Relaxed point defects in Sc4C3 (I-43d)

Each is one defect in a periodic cell, named by the atoms that it adds and removes. Nearby atoms may have rearranged, and its site needn't be the most stable one. Unless it was free, the lattice is the bulk crystal's, which may come from another functional.

One Sc vacancy (C30Sc39, net moment 1 μB), relaxed in r2SCAN:
69
Lattice="-7.2032 0 7.2032 7.2032 7.2032 0 -25.2112 -3.6016 3.6016" pbc="T T T"
C -0.002 5.413 0.973
Sc -2.171 5.773 1.439
Sc 2.167 5.039 1.46
C -4.481 0.023 1.8
C -2.695 3.597 1.777
Sc -9.388 1.466 2.095
Sc -5.055 2.165 2.186
Sc -2.178 1.504 2.261
C -14.39 1.776 2.835
C -7.236 1.795 2.792
Sc -6.872 -0.378 3.187
Sc -14.051 -0.369 3.293
Sc -14.802 3.932 3.302
Sc -7.565 3.988 3.279
Sc -0.352 4.001 3.281
C -19.83 -2.69 3.598
C -16.192 -0.953 3.609
C -5.403 4.504 3.636
C -1.803 6.271 3.611
Sc -10.476 3.965 3.926
Sc -3.23 4.001 3.935
Sc -18.35 -0.379 3.984
Sc -11.16 -0.324 3.985
C -3.54 1.866 4.362
C -18.037 1.681 4.638
C -10.824 1.826 4.582
Sc -8.686 1.502 4.965
Sc -15.876 1.486 5.064
Sc -20.18 2.101 5.068
Sc -13.017 2.185 5.061
Sc -5.743 2.24 5.074
C -5.684 0 5.314
C -20.776 -0.009 5.433
C -13.443 -0.003 5.45
C -8.113 3.586 5.446
C -15.144 3.617 5.471
C -6.954 0.113 5.597
Sc -23.12 -1.49 5.664
Sc -20.208 -2.155 5.766
Sc -15.872 -1.437 5.77
Sc -5.725 5.047 5.805
Sc -1.456 5.752 5.797
C -18.031 -1.78 6.31
C -25.245 -1.727 6.405
C -3.572 5.494 6.375
Sc -17.697 3.297 6.639
Sc -18.369 0.394 6.835
Sc -11.31 0.395 6.846
Sc -10.501 3.303 6.83
C -16.195 0.851 7.205
C -19.799 2.707 7.199
C -12.612 2.679 7.244
C -5.348 2.934 7.168
C -23.419 0.969 7.257
Sc -21.288 0.339 7.577
Sc -14.076 0.358 7.554
Sc -7.522 3.216 7.582
Sc -21.931 3.277 7.554
Sc -14.768 3.275 7.597
C -21.607 -1.791 8.174
Sc -23.783 -1.469 8.625
Sc -26.643 -2.132 8.651
Sc -12.256 5.078 8.674
C -26.117 0.03 9.043
C -18.876 0.024 9.029
C -17.15 3.595 8.966
Sc -23.772 1.412 9.414
Sc -19.468 2.173 9.353
Sc -28.416 -0.328 10.457

B in place of one C atom (BC23Sc32, charge +1), loosely relaxed in r2SCAN:
56
Lattice="-7.2032 -7.2032 0 -7.2032 0 -7.2032 0 -7.2032 -7.2032" pbc="T T T"
Sc -14.07 -14.131 -14.092
C -12.381 -12.602 -14.041
Sc -9.367 -8.656 -12.955
C -9.863 -10.79 -12.572
Sc -12.302 -11.989 -11.923
C -7.302 -5.326 -11.548
Sc -7.5 -10.434 -11.184
Sc -6.889 -7.518 -11.183
C -12.61 -9.879 -10.848
C -9.016 -8.143 -10.78
Sc -4.036 -7.46 -10.564
Sc -11.185 -7.544 -10.508
Sc -10.418 -10.354 -10.41
C -10.812 -12.548 -9.889
Sc -8.641 -12.93 -9.385
Sc -8.626 -5.707 -9.397
Sc -5.802 -5.017 -9.272
C -7.813 -10.839 -8.951
C -6.273 -7.165 -9.006
C -8.088 -3.561 -8.973
Sc -12.98 -9.383 -8.702
Sc -5.785 -9.267 -8.73
Sc -8.585 -8.696 -8.64
C -10.751 -9.121 -8.192
C -3.669 -9.097 -7.984
Sc -11.033 -6.95 -7.812
Sc -3.959 -6.847 -7.598
Sc -10.463 -11.217 -7.531
Sc -10.453 -4.087 -7.462
C -8.953 -6.301 -7.237
C -1.816 -6.268 -7.231
C -5.414 -4.49 -7.154
Sc -7.557 -11.236 -6.757
Sc -6.833 -6.808 -6.848
Sc -7.583 -3.945 -6.812
C -7.154 -9.043 -6.358
C -7.227 -1.822 -6.258
Sc -5.057 -2.096 -5.866
Sc -5.01 -9.236 -5.78
Sc -9.31 -8.653 -5.81
B -11.934 -6.757 -5.734
C -4.476 -7.155 -5.419
C -2.647 -3.584 -5.407
Sc -9.403 -5.751 -5.075
Sc -2.185 -5.75 -5.043
Sc -5.067 -5.029 -5.005
C -7.21 -5.399 -4.502
Sc -6.894 -7.547 -3.966
Sc -7.641 -10.391 -3.939
C -5.352 -2.455 -3.694
C -9.072 -8.094 -3.627
Sc -3.292 -3.19 -3.254
C -3.637 -5.382 -2.688
Sc -5.757 -5.148 -1.974
C -6.325 -7.269 -1.863
Sc -1.524 -1.461 -1.448

B in place of one C atom (BC23Sc32, charge +3), loosely relaxed in r2SCAN:
56
Lattice="-7.2032 -7.2032 0 -7.2032 0 -7.2032 0 -7.2032 -7.2032" pbc="T T T"
Sc -14.143 -14.08 -14.001
Sc -9.408 -8.727 -12.973
C -9.847 -11.077 -12.734
Sc -12.131 -12.259 -12.361
C -7.181 -5.489 -11.732
Sc -7.548 -10.483 -11.147
Sc -6.946 -7.643 -11.132
C -12.603 -9.932 -10.809
C -9.086 -8.309 -10.811
Sc -10.44 -10.493 -10.494
Sc -11.188 -7.607 -10.429
Sc -4.072 -7.684 -10.268
C -10.787 -12.67 -9.935
Sc -5.769 -5.078 -9.387
Sc -8.645 -5.736 -9.323
Sc -8.646 -12.962 -9.172
C -8.13 -10.82 -8.965
C -6.384 -7.205 -8.99
C -8.142 -3.609 -9.01
Sc -12.992 -9.413 -8.623
Sc -5.883 -9.388 -8.624
Sc -8.715 -8.698 -8.63
C -3.675 -8.93 -8.21
C -10.838 -8.973 -7.911
Sc -11.227 -6.769 -7.588
Sc -10.492 -11.183 -7.534
Sc -4.006 -6.843 -7.512
C -5.477 -11.609 -7.231
C -5.443 -4.528 -7.154
C -1.857 -6.376 -7.141
C -8.961 -6.103 -7.087
Sc -7.621 -11.17 -6.786
Sc -6.825 -6.837 -6.834
Sc -7.684 -4.011 -6.822
C -7.257 -8.98 -6.326
B -9.915 -5.211 -6.33
C -7.242 -1.83 -6.261
Sc -5.139 -9.378 -5.78
Sc -9.382 -8.711 -5.793
Sc -5.131 -2.254 -5.818
C -4.53 -7.258 -5.379
C -2.649 -3.654 -5.41
Sc -2.175 -5.814 -5.012
Sc -5.056 -5.119 -5.007
Sc -9.213 -6.039 -4.493
C -7.122 -5.476 -4.266
Sc -7.568 -10.539 -3.96
Sc -6.806 -7.678 -3.91
C -9.082 -8.14 -3.626
C -5.413 -2.585 -3.636
Sc -3.264 -3.246 -3.358
C -3.636 -5.411 -2.647
Sc -5.861 -5.112 -2.164
C -6.334 -7.268 -1.731
Sc -1.465 -1.458 -1.464
Sc -3.415 -3.841 -0.678

B in place of one C atom (BC23Sc32, atomic moments summing to 0.7 μB), relaxed in r2SCAN:
56
Lattice="-7.2032 -7.2032 0 -7.2032 0 -7.2032 0 -7.2032 -7.2032" pbc="T T T"
Sc -14.042 -14.041 -14.049
Sc -9.364 -8.638 -12.951
C -9.879 -10.797 -12.604
Sc -12.26 -12.147 -12.229
C -7.205 -5.405 -11.691
Sc -7.571 -10.461 -11.174
Sc -6.838 -7.571 -11.157
C -12.596 -9.895 -10.827
C -8.992 -8.11 -10.791
Sc -10.438 -10.427 -10.446
Sc -11.16 -7.563 -10.446
Sc -3.94 -7.583 -10.368
C -10.796 -12.589 -9.9
Sc -8.64 -12.96 -9.373
Sc -8.631 -5.748 -9.385
Sc -5.764 -5.042 -9.348
C -8.077 -10.805 -9.004
C -6.262 -7.209 -9.005
C -8.057 -3.602 -9.003
Sc -12.966 -9.366 -8.658
Sc -5.774 -9.377 -8.647
Sc -8.639 -8.65 -8.633
C -10.795 -9.021 -8.108
C -3.599 -9.006 -8.118
Sc -10.439 -11.183 -7.56
Sc -11.145 -6.824 -7.639
Sc -3.956 -6.844 -7.56
Sc -10.447 -3.96 -7.55
C -5.402 -11.671 -7.193
C -8.988 -6.274 -7.234
C -1.789 -6.292 -7.215
C -5.392 -4.507 -7.18
Sc -6.85 -6.831 -6.852
Sc -7.572 -11.149 -6.833
Sc -7.572 -3.964 -6.839
C -7.198 -8.983 -6.311
C -7.207 -1.799 -6.315
Sc -5.043 -9.33 -5.78
Sc -5.057 -2.258 -5.779
Sc -9.376 -8.64 -5.743
B -11.626 -7.202 -5.404
C -4.451 -7.203 -5.402
C -2.679 -3.609 -5.401
Sc -9.377 -5.767 -5.059
Sc -2.16 -5.768 -5.053
Sc -5.04 -5.077 -5.024
C -7.196 -5.422 -4.495
Sc -7.571 -10.443 -3.962
Sc -6.849 -7.573 -3.949
C -8.985 -8.131 -3.568
C -5.402 -2.722 -3.61
Sc -3.246 -3.241 -3.251
C -3.601 -5.399 -2.688
Sc -5.774 -5.028 -2.154
C -6.26 -7.196 -1.796
Sc -1.427 -1.455 -1.417

B in place of one C atom (BC23Sc32, charge +2, atomic moments summing to 0.6 μB), loosely relaxed in r2SCAN:
56
Lattice="-7.2032 -7.2032 0 -7.2032 0 -7.2032 0 -7.2032 -7.2032" pbc="T T T"
Sc -14.089 -14.122 -14.111
C -12.318 -12.649 -13.999
Sc -9.366 -8.647 -12.959
C -9.829 -10.788 -12.569
Sc -12.316 -11.965 -11.892
C -7.285 -5.334 -11.552
Sc -7.504 -10.434 -11.184
Sc -6.896 -7.528 -11.173
C -12.616 -9.865 -10.854
C -9.02 -8.128 -10.78
Sc -11.192 -7.547 -10.527
Sc -4.034 -7.472 -10.531
Sc -10.414 -10.35 -10.41
C -10.82 -12.546 -9.882
Sc -8.646 -12.934 -9.381
Sc -8.626 -5.708 -9.397
Sc -5.813 -5.018 -9.257
C -6.279 -7.166 -8.998
C -8.091 -3.557 -8.97
C -7.797 -10.846 -8.943
Sc -12.982 -9.387 -8.707
Sc -5.791 -9.273 -8.735
Sc -8.585 -8.697 -8.641
C -10.751 -9.131 -8.195
C -3.678 -9.108 -7.981
Sc -11.033 -6.959 -7.87
Sc -3.966 -6.852 -7.602
Sc -10.463 -11.225 -7.539
Sc -10.449 -4.094 -7.456
C -8.968 -6.324 -7.232
C -1.82 -6.29 -7.231
C -5.421 -4.462 -7.144
Sc -6.839 -6.81 -6.842
Sc -7.588 -3.927 -6.808
Sc -7.572 -11.214 -6.747
C -7.166 -9.042 -6.345
C -7.199 -1.795 -6.232
Sc -5.049 -2.135 -5.875
Sc -5.016 -9.23 -5.787
Sc -9.323 -8.651 -5.822
B -11.899 -6.707 -5.763
C -4.471 -7.155 -5.428
C -2.641 -3.587 -5.411
Sc -9.387 -5.747 -5.064
Sc -2.182 -5.752 -5.045
Sc -5.062 -5.033 -5.009
C -7.206 -5.403 -4.494
Sc -6.895 -7.554 -3.966
Sc -7.648 -10.393 -3.942
C -5.351 -2.455 -3.7
C -9.091 -8.083 -3.634
Sc -3.291 -3.194 -3.252
C -3.639 -5.385 -2.689
Sc -5.762 -5.143 -2.017
C -6.333 -7.261 -1.858
Sc -1.534 -1.458 -1.452

B in place of one C atom (BC47Sc64, charge -1), relaxed in r2SCAN:
112
Lattice="7.2032 7.2032 -7.2032 7.2032 7.2032 7.2032 7.2032 -7.2032 -7.2032" pbc="T T T"
C 14.384 1.813 -11.684
C 12.603 -0.92 -10.8
Sc 11.156 -3.242 -10.45
Sc 10.449 -0.357 -10.446
C 10.807 1.805 -9.901
Sc 12.969 1.449 -9.369
Sc 15.848 2.155 -9.358
C 13.534 3.601 -9
Sc 8.646 -2.16 -8.646
Sc 15.847 5.044 -8.649
Sc 12.969 5.752 -8.647
C 10.807 -1.801 -8.102
C 10.816 5.379 -8.149
C 18.01 5.397 -8.107
Sc 10.448 0.358 -7.562
Sc 11.163 3.233 -7.568
C 8.991 -4.467 -7.219
C 12.608 0.912 -7.209
C 9.004 2.68 -7.197
C 16.205 2.686 -7.194
Sc 7.558 0.364 -6.847
Sc 14.761 0.36 -6.849
Sc 14.049 3.245 -6.842
Sc 7.576 7.555 -6.844
C 7.2 -1.792 -6.303
C 7.182 5.389 -6.324
C 14.41 5.404 -6.308
Sc 9.36 -2.146 -5.767
Sc 12.244 -1.443 -5.756
Sc 9.346 4.986 -5.766
Sc 16.563 5.048 -5.76
Sc 12.227 5.762 -5.75
Sc 19.448 5.758 -5.755
C 9.931 -0.001 -5.402
C 11.7 3.592 -5.406
B 9.91 7.203 -5.402
C 17.129 7.203 -5.402
Sc 12.227 8.643 -5.054
Sc 9.346 -4.987 -5.038
Sc 12.243 1.441 -5.048
Sc 9.359 2.145 -5.037
Sc 19.447 8.648 -5.049
Sc 16.563 9.358 -5.045
C 7.2 1.791 -4.502
C 14.405 1.799 -4.5
C 14.41 9.001 -4.496
Sc 6.838 -3.238 -3.957
Sc 7.557 -0.365 -3.957
Sc 6.839 3.956 -3.954
Sc 14.043 3.964 -3.958
Sc 14.759 6.843 -3.955
Sc 7.577 6.85 -3.961
C 9.004 -2.683 -3.608
C 5.404 -0.917 -3.602
C 12.608 -0.914 -3.595
C 8.991 4.465 -3.585
C 16.205 4.513 -3.603
C 12.623 6.272 -3.584
Sc 11.155 3.963 -3.251
Sc 3.95 -3.238 -3.245
Sc 11.163 -3.235 -3.237
Sc 10.448 -0.359 -3.241
Sc 10.457 6.842 -3.181
C 3.601 1.802 -2.706
C 10.807 1.799 -2.702
C 10.816 9.026 -2.655
Sc 5.766 1.449 -2.164
Sc 12.963 1.444 -2.159
Sc 8.647 2.159 -2.159
Sc 15.839 2.169 -2.161
Sc 12.97 8.653 -2.157
Sc 15.847 9.361 -2.155
C 8.106 -0.003 -1.805
C 6.317 3.604 -1.799
C 13.52 3.598 -1.802
C 8.105 7.199 -1.794
C 15.309 7.204 -1.797
C 13.533 10.804 -1.804
Sc 8.635 5.033 -1.44
Sc 5.759 5.759 -1.442
Sc 12.969 5.753 -1.436
Sc 15.848 12.251 -1.446
Sc 12.969 12.956 -1.435
C 10.804 5.4 -0.895
Sc 3.254 0.359 -0.419
Sc 10.449 0.356 -0.358
Sc 3.952 3.239 -0.35
Sc 11.155 3.24 -0.355
Sc 10.449 7.566 -0.35
Sc 11.153 10.44 -0.356
C 5.42 0.928 -0.017
C 12.603 0.918 -0.005
C 9.002 2.688 0.002
C 12.607 8.118 0.001
Sc 7.556 0.359 0.353
Sc 6.84 3.238 0.357
Sc 14.042 3.246 0.354
Sc 14.041 10.44 0.356
C 7.202 5.403 0.899
Sc 9.362 5.047 1.44
Sc 12.242 5.76 1.443
C 4.498 3.609 1.805
C 11.693 3.605 1.798
C 9.919 7.203 1.801
C 11.692 10.8 1.803
Sc 12.242 8.646 2.159
Sc 9.361 9.358 2.162
Sc 6.845 3.957 3.241
Sc 7.558 6.842 3.247
C 9.001 4.514 3.593
Sc 10.448 6.84 3.953
C 8.106 7.206 5.396

One interstitial H atom (C24HSc32, net moment 0.5 μB), relaxed in r2SCAN with the lattice free:
57
Lattice="7.2338 7.1834 0.0011 7.2133 0.0216 7.2143 -14.4308 -14.4057 -14.4675" pbc="T T T"
C -9.95 -10.831 -12.664
Sc -12.251 -12.274 -12.322
Sc -7.558 -10.459 -11.224
Sc -6.83 -7.581 -11.199
Sc -3.929 -7.594 -10.517
Sc -3.234 -3.306 -10.493
C -3.596 -5.443 -9.951
Sc -8.651 -12.97 -9.387
C -8.097 -10.816 -9.055
C -6.335 -7.222 -9.041
Sc -5.739 -9.365 -8.697
Sc -8.639 -8.671 -8.7
C -3.581 -9.009 -8.18
Sc -3.936 -6.86 -7.62
Sc -3.241 -3.971 -7.593
C -5.401 -11.699 -7.274
C -1.797 -6.3 -7.232
Sc -6.856 -6.868 -6.886
Sc -0.32 -3.976 -6.893
Sc 0.354 -6.858 -6.821
C 0.017 -1.826 -6.304
Sc -5.046 -9.359 -5.786
Sc -2.139 -8.668 -5.829
C -4.464 -7.22 -5.461
C -2.734 -3.619 -5.433
Sc -2.142 -5.758 -5.097
Sc -5.042 -5.086 -5.079
C 0.03 -5.411 -4.571
Sc -0.333 -3.267 -3.987
Sc 0.324 -0.397 -4.015
C -1.748 -8.141 -3.663
C 1.82 -2.67 -3.613
Sc 3.401 -0.429 -3.352
Sc -3.247 -3.285 -3.263
C 3.6 1.729 -2.701
H 1.568 -0.009 -2.358
Sc -1.437 -5.763 -2.166
Sc 1.462 -5.062 -2.189
C -0.886 -3.619 -1.827
C 0.604 -0.004 -1.74
Sc -1.429 -1.456 -1.488
Sc 1.453 -2.199 -1.449
C 3.609 -1.788 -0.992
Sc 3.292 0.35 -0.376
Sc 3.976 3.229 -0.362
C 1.811 -4.476 -0.036
C 5.431 0.885 -0.01
Sc 6.888 3.215 0.341
C 7.236 5.356 0.926
Sc 5.058 -1.456 1.423
Sc 2.16 -2.172 1.456
C 2.717 -0.016 1.786
Sc 5.066 1.431 2.148
C 7.237 1.783 2.678
C 5.404 -0.922 3.562
C 9.034 4.468 3.621
Sc 8.658 2.193 5.039

One interstitial Co atom (C30CoSc40, net moment 1 μB), relaxed in r2SCAN with the lattice free:
71
Lattice="7.233 0.0058 -7.1917 -0.0667 -7.2461 -7.2525 3.7217 25.3401 3.6807" pbc="T T T"
C 7.199 1.805 -11.75
Sc 6.945 -3.267 -11.223
Sc 7.573 -0.329 -11.16
C 9.077 11.762 -10.785
C 3.606 -5.416 -9.986
Sc 5.744 1.433 -9.393
Sc 8.681 9.4 -9.311
C 6.092 3.595 -9.074
C 8.04 7.27 -9.003
C 8.187 14.549 -8.984
Sc 5.772 -1.453 -8.709
Sc 5.724 5.771 -8.685
Sc 8.697 12.375 -8.644
C 3.594 -1.764 -8.208
Sc 3.777 3.292 -7.643
Sc 3.298 0.384 -7.547
C 2.043 -5.067 -7.238
C 5.442 0.913 -7.185
C 5.438 8.001 -7.158
C 9.122 17.195 -7.144
Co 1.122 -3.592 -6.852
Sc 6.316 3.188 -6.866
Sc 7.605 7.572 -6.83
Sc 6.924 10.507 -6.773
Sc 7.64 14.85 -6.795
Sc 6.964 17.757 -6.755
C 7.313 5.274 -6.283
C 7.281 12.681 -6.283
Sc 2.14 5.094 -5.744
Sc 5.094 5.801 -5.744
Sc 5.116 13.036 -5.703
Sc 9.494 19.594 -5.687
Sc 2.326 -2.038 -5.638
C 4.433 3.629 -5.454
C 2.809 0.08 -5.365
C 2.703 7.23 -5.388
C 4.578 10.851 -5.396
C 10.052 21.74 -5.329
Sc 2.137 2.187 -5.052
Sc 5.022 1.43 -4.971
Sc 5.106 8.688 -5.039
Sc 5.11 15.965 -4.996
Sc 9.463 16.651 -4.986
C 7.295 16.285 -4.506
Sc 6.918 11.202 -3.886
Sc 7.629 14.156 -3.917
Sc 7.691 21.4 -3.885
Sc 6.989 18.439 -3.822
C 1.791 4.472 -3.604
C 5.463 6.368 -3.615
C 5.467 13.588 -3.57
Sc 3.987 3.989 -3.27
Sc 3.307 6.909 -3.239
Sc 4 11.188 -3.247
Sc 3.315 14.148 -3.222
Sc 4.054 18.499 -3.245
C 3.613 9.032 -2.652
C 3.721 16.303 -2.655
Sc 1.521 2.136 -2.124
Sc 5.86 15.917 -2.053
Sc 8.897 23.926 -2.061
C 0.827 -0.006 -1.846
C 6.455 18.033 -1.654
Sc 1.501 5.201 -1.506
Sc 5.883 20.209 -1.305
C 3.602 12.692 -0.892
C 3.654 19.887 -0.796
Sc 3.321 14.831 -0.289
Sc 4.048 17.759 -0.297
C 1.81 9.874 0.03
C 5.557 22.637 0.119

One interstitial Ag atom (AgC30Sc40, net moment 1 μB), relaxed in r2SCAN with the lattice free:
71
Lattice="7.2708 0.0002 -7.2707 -0.0004 -7.2711 -7.2709 3.6138 -3.6142 -25.4688" pbc="T T T"
Sc 9.414 -9.438 -34.863
C 10.027 -7.284 -34.543
Sc 7.636 -7.576 -32.99
C 9.125 -9.923 -32.665
Sc 3.933 -10.628 -32.339
Sc 8.746 -5.117 -31.229
C 8.195 -7.264 -30.868
Sc 5.795 -8.755 -30.56
Sc 8.785 -9.407 -30.488
C 3.641 -9.075 -29.948
C 5.432 -6.399 -29.064
C 9.107 -4.565 -29.083
Sc 6.983 -4.007 -28.77
Sc 7.598 -6.953 -28.704
C 7.233 -9.121 -28.223
Sc 4.969 -8.612 -27.735
Sc 5.112 -5.787 -26.909
Sc 9.487 -5.157 -26.94
C 7.311 -5.498 -26.425
Sc 7.679 -7.589 -25.726
C 5.478 -8.124 -25.471
Sc 7.159 -3.531 -25.545
Sc 3.31 -7.644 -25.106
C 3.621 -5.479 -24.511
Sc 5.765 -5.859 -23.919
Sc 8.834 -5.206 -23.871
C 8.15 -7.272 -23.559
C 6.28 -3.682 -23.579
Sc 5.814 -8.772 -23.307
C 3.653 -9.076 -22.717
Sc 3.282 -6.925 -22.152
Sc 4.001 -3.97 -22.123
C 5.433 -6.359 -21.781
Sc 6.978 -4.051 -21.488
Sc 7.589 -6.958 -21.41
C 2.717 -7.296 -20
C 4.482 -3.605 -19.956
Sc 5.129 -5.769 -19.62
C 7.29 -5.397 -19.257
Sc 6.526 -2.897 -18.908
Sc 7.623 -7.584 -18.511
Sc 3.315 -7.667 -17.844
Sc 3.946 -3.35 -17.755
Sc 7.99 -4.362 -17.445
C 3.63 -5.518 -17.284
Sc 5.739 -5.916 -16.615
C 6.178 -3.662 -16.409
Sc 3.333 -6.976 -14.83
Sc 4.025 -3.962 -14.848
C 5.445 -6.339 -14.469
C 1.875 -4.521 -14.534
Sc 6.923 -3.995 -14.222
C 7.242 -1.835 -13.627
Sc 5.089 -1.461 -13.074
Sc 2.126 -2.185 -13.034
C 2.695 -7.337 -12.718
C 4.536 -3.614 -12.699
Sc 2.274 -5.191 -12.425
Sc 5.141 -5.774 -12.304
Sc 6.899 -3.271 -11.264
C 1.754 -2.549 -10.873
C 5.464 -0.907 -10.921
Sc 3.941 -3.294 -10.539
C 3.76 -5.463 -10.288
C 0.606 -7.403 -9.072
Ag 2.119 -5.759 -8.77
Sc 5.86 -1.513 -8.761
Sc 1.548 -2.11 -8.619
C 3.695 -1.816 -8.197
C 1.822 -4.245 -7.13
Sc 2.131 -2.231 -5.751

One interstitial S atom (C30SSc40), relaxed in r2SCAN with the lattice free:
71
Lattice="7.2535 7.3054 -0.0665 0.019 -7.2585 -7.2289 -25.3856 -3.6874 3.7406" pbc="T T T"
C -0.017 -1.726 -6.262
Sc 2.149 -2.137 -5.833
Sc -2.157 -1.439 -5.777
C 2.783 0.007 -5.486
C -2.637 -3.621 -5.417
Sc -5.025 -5.121 -5.06
Sc 5.179 1.533 -5.126
Sc -9.341 -5.83 -5.012
C -7.176 -5.453 -4.428
Sc -0.336 -3.311 -3.96
Sc 0.369 -0.349 -4.011
Sc -14.139 -7.638 -3.912
Sc -14.731 -3.476 -3.896
Sc -7.585 -3.301 -3.92
C -5.429 -2.688 -3.667
C -1.781 -0.836 -3.66
C -12.651 -2.801 -3.599
C -16.312 -8.155 -3.503
Sc -3.276 -3.269 -3.285
Sc -3.906 -0.325 -3.288
S -23.406 -8.878 -3.248
Sc -18.468 -7.628 -3.168
Sc -17.802 -3.438 -3.214
Sc -10.501 -3.34 -3.184
C 3.626 1.847 -2.83
C -10.868 -5.492 -2.62
C -18.123 -5.509 -2.536
Sc 1.502 2.186 -2.27
Sc -1.442 1.472 -2.157
Sc -15.945 -5.88 -2.031
Sc -20.278 -5.125 -2.041
Sc -13.007 -5.143 -2.026
C -8.307 -3.631 -1.792
C 0.844 -0.078 -1.839
C -6.463 0.074 -1.808
C -20.828 -7.274 -1.739
C -15.309 -3.745 -1.683
Sc -13.039 -2.159 -1.481
Sc -5.685 -2.019 -1.548
Sc -1.403 -1.446 -1.527
Sc -8.725 -1.454 -1.438
C -3.518 -1.665 -1.071
Sc -15.918 -1.571 -0.967
C -10.893 -1.832 -0.869
C -18.099 -1.886 -0.591
C 1.817 3.593 -0.474
Sc -11.214 0.329 -0.307
Sc -3.891 0.377 -0.336
Sc -3.259 3.312 -0.344
Sc -17.767 -4.076 -0.203
C -1.748 0.971 0.022
C -5.397 2.716 0.046
C -23.559 -6.458 0.067
C -19.922 -4.603 0.121
C -9.058 0.903 0.061
Sc -0.327 3.417 0.209
Sc -22.07 -4.02 0.417
Sc -6.893 0.321 0.385
Sc -14.13 0.37 0.407
Sc -7.552 3.234 0.401
C -14.548 -1.845 0.957
Sc -5.118 5.118 1.421
Sc -19.61 -2.209 1.546
Sc -16.719 -1.549 1.665
C -11.789 -0.035 1.841
C -19.068 -0.028 1.903
C -9.909 3.583 1.901
Sc -16.645 1.419 2.158
Sc -12.301 2.124 2.21
C -14.478 1.722 2.626
Sc -21.354 -0.273 3.283

One interstitial B atom (BC30Sc40, net moment 1 μB), relaxed in r2SCAN with the lattice free:
71
Lattice="7.2563 0.0044 -7.2452 0.0183 -7.2603 -7.2223 3.6846 -3.6184 -25.299" pbc="T T T"
Sc 9.482 -9.427 -34.683
C 10.048 -7.266 -34.347
Sc 7.723 -7.568 -32.891
Sc 4.046 -10.618 -32.172
Sc 8.797 -5.085 -31.073
C 8.269 -7.247 -30.736
Sc 8.795 -9.424 -30.399
Sc 5.93 -8.762 -30.224
C 3.75 -9.085 -29.792
C 5.52 -6.359 -28.923
C 9.141 -4.506 -28.918
Sc 7.681 -6.887 -28.566
Sc 6.979 -3.966 -28.577
C 7.29 -9.065 -28.079
Sc 5.144 -8.732 -27.423
Sc 5.169 -5.808 -26.78
Sc 9.491 -5.1 -26.764
C 7.328 -5.478 -26.268
Sc 7.669 -7.597 -25.653
Sc 6.999 -3.358 -25.641
C 5.515 -8.173 -25.293
C 9.143 -2.745 -25.32
Sc 3.359 -7.616 -24.941
C 3.697 -5.483 -24.345
Sc 5.861 -5.814 -23.817
Sc 8.776 -5.088 -23.824
C 8.172 -7.224 -23.491
C 6.491 -3.679 -23.459
Sc 5.847 -8.721 -23.138
C 3.694 -9.07 -22.581
Sc 3.337 -6.91 -22.037
Sc 4.048 -3.998 -22.006
C 5.488 -6.324 -21.663
Sc 7.642 -6.906 -21.332
Sc 6.969 -4 -21.318
C 2.751 -7.264 -19.884
C 4.621 -3.639 -19.855
Sc 5.164 -5.799 -19.507
C 7.335 -5.434 -18.925
Sc 7.619 -7.639 -18.459
Sc 6.931 -3.266 -18.412
C 5.474 -8.129 -18.088
Sc 3.342 -7.607 -17.717
Sc 4.035 -3.296 -17.707
C 3.672 -5.45 -17.151
Sc 5.83 -5.807 -16.594
C 6.337 -3.624 -16.263
Sc 3.347 -6.907 -14.818
Sc 4.019 -3.972 -14.802
C 5.488 -6.355 -14.446
C 1.875 -4.512 -14.436
Sc 6.9 -3.951 -14.119
C 7.227 -1.735 -13.452
Sc 2.174 -2.158 -13.012
Sc 5.086 -1.454 -12.995
C 2.793 -7.241 -12.659
C 4.601 -3.642 -12.647
Sc 5.147 -5.809 -12.307
Sc 2.233 -5.092 -12.321
Sc 6.932 -3.299 -11.211
C 1.836 -2.713 -10.861
Sc 3.999 -3.275 -10.502
C 3.628 -5.441 -9.939
Sc 1.442 -5.14 -9.521
C 0.886 -7.309 -9.063
Sc 1.537 -2.098 -8.707
Sc 5.842 -1.464 -8.737
C 3.709 -1.742 -8.271
C 1.836 -3.774 -7.255
B 1.844 -5.17 -7.218
Sc 2.148 -2.112 -5.765
